Relaxed surfaces of Nb2O3 (R-3)

Miller indices refer to the conventional cell with roughly a = 7.9 Å, c = 14.7 Å. A slab's termination, or an adsorbate's site, needn't be the most stable one. Unless it was free, the lattice is the bulk crystal's, which may come from another functional.

A (10-11) slab (16 Nb and 24 O atoms), relaxed in r2SCAN:
40
Lattice="6.7191 0 0 -1.8724 6.4529 0 0 0 26.4115" pbc="T T F"
O 3.777 1.973 7.472
O 3.967 6.162 7.849
Nb 5.564 1.776 8.218
O -0.962 3.816 8.558
O 0.912 1.492 8.731
Nb -1.059 5.852 8.789
O 0.888 6.045 9.051
Nb 3.053 1.658 9.228
Nb 2.863 5.963 9.725
O 2.944 3.666 9.903
Nb 4.979 3.299 10.416
O 4.889 5.463 10.57
Nb 0.003 1.155 10.783
O 0.221 3.272 11.184
O 2.15 1.513 11.336
O 2.095 5.492 11.678
Nb 1.978 3.577 11.795
Nb 4.11 1.094 11.875
O 4.028 3.158 12.3
O 6.044 0.859 12.759
O 1.765 3.361 13.674
O 3.784 1.062 14.132
Nb 5.832 0.643 14.641
Nb 3.702 3.126 14.563
O 3.844 5.181 14.758
O 5.664 2.708 15.096
O 0.871 0.948 15.249
Nb 1.09 3.066 15.651
O 1.051 5.211 15.859
Nb 2.832 0.921 16.018
O 4.869 0.555 16.532
Nb 3.074 4.713 16.712
Nb 4.759 2.563 17.204
O 5.053 4.63 17.383
Nb 0.28 4.823 17.641
O 0.179 2.728 17.703
O 2.053 0.405 17.877
Nb 2.246 2.445 18.215
O 1.97 4.512 18.588
O 4.033 2.25 18.96

A (10-11) slab with CO added as an adsorbate (1 C, 16 Nb and 25 O atoms), relaxed in r2SCAN with the first 13 atoms held:
42
Lattice="6.7191 0 0 -1.8724 6.4529 0 0 0 26.4115" pbc="T T F"
O 3.769 1.996 6.225
O 3.969 6.168 6.604
Nb 5.557 1.821 6.987
O -1.018 3.845 7.342
O 0.901 1.562 7.477
Nb -1.058 5.922 7.54
O 0.905 6.05 7.749
Nb 3.043 1.669 7.971
Nb 2.841 5.961 8.457
O 2.901 3.659 8.661
Nb 4.951 3.324 9.182
O 4.843 5.473 9.293
Nb 0.021 1.168 9.497
O 0.194 3.314 9.942
O 2.137 1.521 10.112
O 2.095 5.492 10.415
Nb 1.954 3.571 10.547
Nb 4.108 1.093 10.623
O 4.014 3.164 11.058
O 6.049 0.878 11.488
O 1.745 3.36 12.437
O 3.79 1.063 12.874
Nb 3.692 3.143 13.302
Nb 5.845 0.683 13.372
O 3.844 5.208 13.492
O 5.661 2.721 13.813
O 0.903 0.985 13.965
Nb 1.096 3.102 14.427
Nb 2.837 0.921 14.781
O 1.106 5.148 14.774
O 4.891 0.592 15.262
Nb 3.097 4.766 15.454
Nb 4.789 2.604 15.94
O 5.06 4.687 16.105
O 0.239 2.747 16.329
O 1.999 0.519 16.618
Nb 0.181 4.948 16.729
Nb 2.271 2.504 16.947
O 2.056 4.554 17.276
O 4.078 2.28 17.684
C -0.344 4.77 18.789
O -0.582 4.655 19.903

A (10-11) slab with CO added as an adsorbate (1 C, 16 Nb and 25 O atoms), relaxed in r2SCAN with the first 13 atoms held:
42
Lattice="6.7191 0 0 -1.8724 6.4529 0 0 0 26.4115" pbc="T T F"
O 3.769 1.996 6.225
O 3.969 6.168 6.604
Nb 5.557 1.821 6.987
O -1.018 3.845 7.342
O 0.901 1.562 7.477
Nb -1.058 5.922 7.54
O 0.905 6.05 7.749
Nb 3.043 1.669 7.971
Nb 2.841 5.961 8.457
O 2.901 3.659 8.661
Nb 4.951 3.324 9.182
O 4.843 5.473 9.293
Nb 0.021 1.168 9.497
O 0.191 3.314 9.947
O 2.137 1.516 10.109
O 2.102 5.493 10.405
Nb 1.952 3.567 10.549
Nb 4.106 1.092 10.619
O 4.017 3.163 11.061
O 6.047 0.866 11.492
O 1.756 3.375 12.429
O 3.783 1.067 12.873
Nb 3.701 3.134 13.308
Nb 5.839 0.662 13.372
O 3.841 5.192 13.517
O 5.667 2.712 13.822
O 0.88 0.943 13.982
Nb 1.082 3.073 14.413
O 1.092 5.212 14.619
Nb 2.836 0.925 14.765
O 4.873 0.568 15.27
Nb 3.094 4.714 15.463
Nb 4.759 2.559 15.959
O 5.054 4.624 16.142
O 0.184 2.699 16.446
Nb 0.29 4.786 16.381
O 2.061 0.39 16.575
Nb 2.239 2.434 16.993
O 1.983 4.549 17.327
O 4.086 2.228 17.708
C 1.614 1.892 19.161
O 1.331 1.609 20.217

A (10-11) slab with CO added as an adsorbate (1 C, 16 Nb and 25 O atoms), relaxed in r2SCAN with the first 13 atoms held:
42
Lattice="6.7191 0 0 -1.8724 6.4529 0 0 0 26.4115" pbc="T T F"
O 3.769 1.996 6.225
O 3.969 6.168 6.604
Nb 5.557 1.821 6.987
O -1.018 3.845 7.342
O 0.901 1.562 7.477
Nb -1.058 5.922 7.54
O 0.905 6.05 7.749
Nb 3.043 1.669 7.971
Nb 2.841 5.961 8.457
O 2.901 3.659 8.661
Nb 4.951 3.324 9.182
O 4.843 5.473 9.293
Nb 0.021 1.168 9.497
O 0.162 3.328 9.962
O 2.141 1.509 10.087
O 2.095 5.488 10.422
Nb 1.938 3.56 10.533
Nb 4.112 1.077 10.625
O 4.011 3.156 11.051
O 6.06 0.883 11.488
O 1.741 3.337 12.423
O 3.804 1.063 12.865
Nb 3.689 3.152 13.286
Nb 5.874 0.685 13.372
O 3.832 5.206 13.475
O 5.666 2.726 13.809
O 0.942 0.934 13.944
Nb 1.092 3.081 14.42
Nb 2.855 0.901 14.758
O 1.085 5.126 14.76
O 4.914 0.592 15.25
Nb 3.077 4.765 15.446
Nb 4.797 2.604 15.92
O 5.023 4.704 16.119
O 0.241 2.705 16.303
O 2.087 0.492 16.604
Nb 0.154 4.907 16.725
Nb 2.282 2.481 16.932
O 2.036 4.541 17.26
O 4.089 2.284 17.667
C -0.402 4.713 18.767
O -0.667 4.583 19.874

A (10-11) slab with H2O added as an adsorbate (2 H, 16 Nb and 25 O atoms), relaxed in r2SCAN with the first 13 atoms held:
43
Lattice="6.7191 0 0 -1.8724 6.4529 0 0 0 26.4115" pbc="T T F"
O 3.769 1.996 6.225
O 3.969 6.168 6.604
Nb 5.557 1.821 6.987
O -1.018 3.845 7.342
O 0.901 1.562 7.477
Nb -1.058 5.922 7.54
O 0.905 6.05 7.749
Nb 3.043 1.669 7.971
Nb 2.841 5.961 8.457
O 2.901 3.659 8.661
Nb 4.951 3.324 9.182
O 4.843 5.473 9.293
Nb 0.021 1.168 9.497
O 0.188 3.318 9.938
O 2.136 1.511 10.108
O 2.104 5.499 10.409
Nb 1.949 3.57 10.533
Nb 4.105 1.091 10.623
O 4.014 3.156 11.072
O 6.057 0.88 11.488
O 1.737 3.379 12.424
O 3.808 1.027 12.904
Nb 3.681 3.108 13.309
Nb 5.855 0.619 13.361
O 3.85 5.188 13.478
O 5.654 2.706 13.856
O 0.897 0.975 14
Nb 1.139 3.054 14.381
Nb 2.844 0.907 14.787
O 1.012 5.106 14.917
O 4.893 0.558 15.29
Nb 3.07 4.749 15.446
Nb 4.768 2.605 15.819
O 5.029 4.659 16.226
O 0.254 2.922 16.326
O 2.063 0.474 16.769
Nb 0.092 5.036 16.846
Nb 2.222 2.575 16.888
O 2.052 4.582 17.285
O 4.115 2.329 17.824
H 4.484 2.964 18.451
O -0.302 4.647 18.709
H 0.435 4.612 19.328

A (10-11) slab with H2O added as an adsorbate (2 H, 16 Nb and 25 O atoms), relaxed in r2SCAN with the first 13 atoms held:
43
Lattice="6.7191 0 0 -1.8724 6.4529 0 0 0 26.4115" pbc="T T F"
O 3.769 1.996 6.225
O 3.969 6.168 6.604
Nb 5.557 1.821 6.987
O -1.018 3.845 7.342
O 0.901 1.562 7.477
Nb -1.058 5.922 7.54
O 0.905 6.05 7.749
Nb 3.043 1.669 7.971
Nb 2.841 5.961 8.457
O 2.901 3.659 8.661
Nb 4.951 3.324 9.182
O 4.843 5.473 9.293
Nb 0.021 1.168 9.497
O 0.19 3.315 9.946
O 2.138 1.515 10.11
O 2.107 5.491 10.409
Nb 4.106 1.089 10.621
Nb 1.949 3.565 10.554
O 4.016 3.16 11.061
O 6.058 0.882 11.489
O 1.746 3.369 12.435
O 3.793 1.063 12.889
Nb 3.697 3.133 13.29
Nb 5.859 0.665 13.365
O 3.828 5.201 13.45
O 5.676 2.734 13.809
O 0.89 0.96 14.012
Nb 1.101 3.096 14.445
O 1.12 5.229 14.685
Nb 2.851 0.925 14.796
O 4.905 0.59 15.272
Nb 3.121 4.756 15.426
Nb 4.817 2.605 15.873
O 5.107 4.691 15.971
O 0.244 2.721 16.467
Nb 0.288 4.818 16.498
O 2.126 0.46 16.681
Nb 2.337 2.505 16.965
O 2.093 4.575 17.295
O 4.169 2.446 17.722
H 5.368 3.659 18.428
O -0.664 4.362 18.564
H -1.132 5.106 18.959

A (10-11) slab with H2O added as an adsorbate (2 H, 16 Nb and 25 O atoms), relaxed in r2SCAN with the first 13 atoms held:
43
Lattice="6.7191 0 0 -1.8724 6.4529 0 0 0 26.4115" pbc="T T F"
O 3.769 1.996 6.225
O 3.969 6.168 6.604
Nb 5.557 1.821 6.987
O -1.018 3.845 7.342
O 0.901 1.562 7.477
Nb -1.058 5.922 7.54
O 0.905 6.05 7.749
Nb 3.043 1.669 7.971
Nb 2.841 5.961 8.457
O 2.901 3.659 8.661
Nb 4.951 3.324 9.182
O 4.843 5.473 9.293
Nb 0.021 1.168 9.497
O 0.157 3.328 9.966
O 2.141 1.498 10.087
O 2.101 5.494 10.412
Nb 1.935 3.558 10.528
Nb 4.107 1.076 10.621
O 4.012 3.148 11.069
O 6.075 0.867 11.479
O 1.738 3.356 12.421
O 3.826 1.033 12.896
Nb 5.878 0.629 13.347
Nb 3.68 3.132 13.304
O 3.845 5.198 13.494
O 5.674 2.705 13.855
O 0.933 0.928 13.985
Nb 1.143 3.032 14.392
Nb 2.868 0.891 14.757
O 1.005 5.078 14.928
O 4.916 0.565 15.282
Nb 3.062 4.748 15.468
Nb 4.784 2.612 15.803
O 5.017 4.686 16.229
O 0.252 2.91 16.324
O 2.086 0.443 16.745
Nb 2.241 2.531 16.883
Nb 0.087 5.008 16.872
O 2.042 4.552 17.292
O 4.14 2.323 17.812
H 4.498 2.954 18.448
O -0.342 4.668 18.733
H 0.349 4.656 19.401

A (10-11) slab (16 Nb and 24 O atoms), relaxed in r2SCAN with the first 13 atoms held:
40
Lattice="6.7191 0 0 -1.8724 6.4529 0 0 0 26.4115" pbc="T T F"
O 3.769 1.996 6.225
O 3.969 6.168 6.604
Nb 5.557 1.821 6.987
O -1.018 3.845 7.342
O 0.901 1.562 7.477
Nb -1.058 5.922 7.54
O 0.905 6.05 7.749
Nb 3.043 1.669 7.971
Nb 2.841 5.961 8.457
O 2.901 3.659 8.661
Nb 4.951 3.324 9.182
O 4.843 5.473 9.293
Nb 0.021 1.168 9.497
O 0.16 3.327 9.969
O 2.141 1.506 10.084
O 2.098 5.488 10.412
Nb 1.936 3.556 10.539
Nb 4.11 1.077 10.62
O 4.013 3.155 11.054
O 6.057 0.872 11.492
O 1.753 3.351 12.421
O 3.797 1.068 12.859
Nb 3.7 3.146 13.293
Nb 5.875 0.667 13.373
O 3.841 5.187 13.501
O 5.67 2.717 13.828
O 0.932 0.895 13.943
Nb 1.07 3.053 14.415
O 1.096 5.202 14.62
Nb 2.86 0.899 14.73
O 4.91 0.564 15.251
Nb 3.098 4.714 15.456
Nb 4.768 2.554 15.942
O 5.033 4.626 16.166
O 0.19 2.661 16.437
Nb 0.277 4.754 16.371
O 2.109 0.378 16.57
Nb 2.253 2.402 16.925
O 1.969 4.507 17.308
O 4.042 2.226 17.687
